Relaxed structures: Pm-3m NbRh3(110) on P21/m ZrSe3(001)

1 cell of NbRh3(110) on 1 of ZrSe3(001), with [001] along [010]; the film is strained by −0.8% and −2.6% in the plane and +1.6% along its normal. The learned potential PET-MAD placed the film on the substrate, for up to three pairs of terminations. DFT then relaxed up to 6 Å on each side of the interface, with the rest of the substrate held and the rest of the film rigid, and the same atoms of each slab alone.

The interface (5 Nb, 15 Rh, 18 Se and 6 Zr atoms), relaxed in r2SCAN+rVV10:
44
Lattice="3.761 0 0 0 5.4177 0 0 0 53.76" pbc="T T F"
Se 0.933 2.155 7.408
Se 0.942 5.232 7.384
Zr 2.818 0.978 9.029
Se 2.821 3.69 10.016
Se 0.939 0.977 11.011
Zr 0.94 3.688 11.997
Se 2.821 2.49 13.602
Se 2.821 4.844 13.659
Se 0.94 1.056 16.839
Se 0.94 3.41 16.896
Zr 2.821 2.211 18.5
Se 2.821 4.924 19.473
Se 0.94 2.209 20.489
Zr 0.94 4.922 21.462
Se 2.821 0.66 23.123
Se 2.821 3.724 23.066
Se 0.94 2.29 26.303
Se 0.94 4.644 26.36
Zr 2.821 3.445 27.964
Se 2.821 0.739 28.98
Se 0.941 3.446 29.942
Zr 0.941 0.741 31.003
Se 2.821 2.161 32.423
Se 2.821 4.739 32.422
Rh 0.941 2.041 34.02
Rh 0.941 4.863 34.02
Rh 2.821 0.743 35.405
Nb 2.821 3.452 35.379
Rh 0.941 2.1 36.743
Rh 0.941 4.805 36.743
Nb 2.821 0.744 38.097
Rh 2.821 3.453 38.113
Rh 0.941 2.098 39.493
Rh 0.94 4.807 39.495
Rh 2.821 0.744 40.88
Nb 2.821 3.452 40.88
Rh 0.94 2.096 42.262
Rh 0.941 4.804 42.26
Nb 2.821 0.743 43.641
Rh 2.821 3.449 43.666
Rh 0.941 2.107 45.079
Rh 0.94 4.788 45.08
Nb 2.821 3.45 46.23
Rh 2.819 0.737 46.307

The strained slab of Pm-3m NbRh3(110) alone (5 Nb and 15 Rh atoms), relaxed in r2SCAN+rVV10:
20
Lattice="3.761 0 0 0 5.4177 0 0 0 25.6" pbc="T T F"
Rh 0.94 2.125 6.683
Rh 0.94 4.793 6.683
Nb 2.82 3.459 7.901
Rh 2.82 0.75 8.017
Rh 0.94 2.105 9.36
Rh 0.94 4.813 9.36
Nb 2.82 0.751 10.705
Rh 2.82 3.459 10.721
Rh 0.94 2.105 12.086
Rh 0.939 4.813 12.088
Rh 2.82 0.75 13.473
Nb 2.82 3.459 13.473
Rh 0.939 2.102 14.855
Rh 0.94 4.811 14.853
Nb 2.82 0.75 16.234
Rh 2.819 3.455 16.259
Rh 0.94 2.114 17.672
Rh 0.938 4.795 17.673
Nb 2.82 3.456 18.822
Rh 2.818 0.743 18.9

The interface (5 Nb, 15 Rh, 18 Se and 6 Zr atoms), relaxed in r2SCAN+rVV10:
44
Lattice="3.761 0 0 0 5.4177 0 0 0 53.76" pbc="T T F"
Se 0.933 2.155 7.32
Se 0.942 5.232 7.295
Zr 2.818 0.978 8.941
Se 2.821 3.69 9.928
Se 0.939 0.977 10.923
Zr 0.94 3.688 11.909
Se 2.821 2.49 13.513
Se 2.821 4.844 13.571
Se 0.94 1.056 16.75
Se 0.94 3.41 16.808
Zr 2.821 2.211 18.412
Se 2.821 4.924 19.384
Se 0.94 2.209 20.401
Zr 0.94 4.922 21.373
Se 2.821 0.66 23.035
Se 2.821 3.724 22.977
Se 0.94 2.29 26.214
Se 0.94 4.644 26.271
Zr 2.821 3.445 27.876
Se 2.821 0.75 28.887
Se 0.94 3.448 29.854
Zr 0.941 0.768 30.898
Se 2.821 4.755 32.263
Se 2.82 2.154 32.459
Rh 0.94 2.035 34.051
Nb 0.941 4.778 34.281
Rh 2.82 0.706 35.523
Rh 2.82 3.385 35.526
Nb 0.94 2.047 36.945
Rh 0.94 4.753 36.912
Rh 2.82 0.684 38.304
Rh 2.82 3.4 38.303
Rh 0.94 2.043 39.691
Nb 0.94 4.752 39.691
Rh 2.821 0.689 41.075
Rh 2.82 3.398 41.078
Rh 0.94 4.752 42.426
Nb 0.94 2.045 42.463
Rh 2.821 0.686 43.805
Rh 2.821 3.399 43.804
Rh 0.941 2.044 45.139
Nb 0.94 4.752 45.256
Rh 2.822 0.67 46.463
Rh 2.823 3.41 46.463

The strained slab of Pm-3m NbRh3(110) alone (5 Nb and 15 Rh atoms), relaxed in r2SCAN+rVV10:
20
Lattice="3.761 0 0 0 5.4177 0 0 0 25.6" pbc="T T F"
Rh 0.94 2.049 6.67
Nb 0.94 4.758 6.796
Rh 2.82 0.696 7.891
Rh 2.82 3.403 7.892
Rh 0.94 4.758 9.321
Nb 0.94 2.05 9.371
Rh 2.82 0.685 10.743
Rh 2.82 3.413 10.743
Rh 0.94 2.05 12.128
Nb 0.94 4.758 12.128
Rh 2.821 0.695 13.513
Rh 2.82 3.404 13.514
Nb 0.94 2.051 14.9
Rh 0.94 4.758 14.863
Rh 2.821 0.692 16.242
Rh 2.821 3.405 16.241
Rh 0.941 2.05 17.576
Nb 0.94 4.758 17.693
Rh 2.822 0.677 18.9
Rh 2.823 3.416 18.9

The interface (5 Nb, 15 Rh, 18 Se and 6 Zr atoms), relaxed in r2SCAN+rVV10:
44
Lattice="3.761 0 0 0 5.4177 0 0 0 53.76" pbc="T T F"
Se 0.933 2.155 6.922
Se 0.942 5.232 6.898
Zr 2.818 0.978 8.543
Se 2.821 3.69 9.53
Se 0.939 0.977 10.525
Zr 0.94 3.688 11.511
Se 2.821 2.49 13.116
Se 2.821 4.844 13.173
Se 0.94 1.056 16.352
Se 0.94 3.41 16.41
Zr 2.821 2.211 18.014
Se 2.821 4.924 18.987
Se 0.94 2.209 20.003
Zr 0.94 4.922 20.975
Se 2.821 0.66 22.637
Se 2.821 3.724 22.58
Se 0.94 2.29 25.817
Se 0.94 4.644 25.874
Zr 2.821 3.445 27.478
Se 2.819 0.729 28.478
Se 0.939 3.41 29.457
Zr 0.938 0.717 30.471
Se 2.816 4.565 31.924
Se 2.818 1.934 32.081
Rh 0.934 0.013 33.325
Rh 2.813 1.456 34.606
Nb 2.813 4.092 34.674
Rh 0.933 0.097 35.985
Rh 0.932 2.797 36.023
Nb 2.813 1.477 37.359
Rh 2.813 4.191 37.379
Rh 0.932 0.125 38.771
Rh 0.932 2.842 38.766
Rh 2.812 1.486 40.146
Nb 2.813 4.194 40.146
Rh 0.932 0.13 41.514
Rh 0.932 2.843 41.505
Nb 2.812 1.484 42.914
Rh 2.812 4.189 42.893
Rh 0.932 2.808 44.24
Rh 0.933 0.114 44.268
Rh 2.813 1.485 45.605
Nb 2.811 4.107 45.632
Rh 0.934 5.233 46.861

The strained slab of Pm-3m NbRh3(110) alone (5 Nb and 15 Rh atoms), relaxed in r2SCAN+rVV10:
20
Lattice="3.761 0 0 0 5.4177 0 0 0 26.88" pbc="T T F"
Rh 0.925 5.212 6.71
Nb 2.805 4.04 7.942
Rh 2.805 1.432 7.973
Rh 0.925 0.066 9.306
Rh 0.925 2.752 9.329
Nb 2.805 1.422 10.669
Rh 2.805 4.126 10.676
Rh 0.925 0.076 12.075
Rh 0.925 2.795 12.074
Rh 2.805 1.436 13.444
Nb 2.805 4.144 13.443
Rh 0.925 0.08 14.812
Rh 0.924 2.793 14.803
Nb 2.805 1.434 16.212
Rh 2.805 4.138 16.191
Rh 0.925 2.758 17.538
Rh 0.925 0.064 17.566
Rh 2.806 1.435 18.903
Nb 2.804 4.057 18.93
Rh 0.927 5.183 20.159
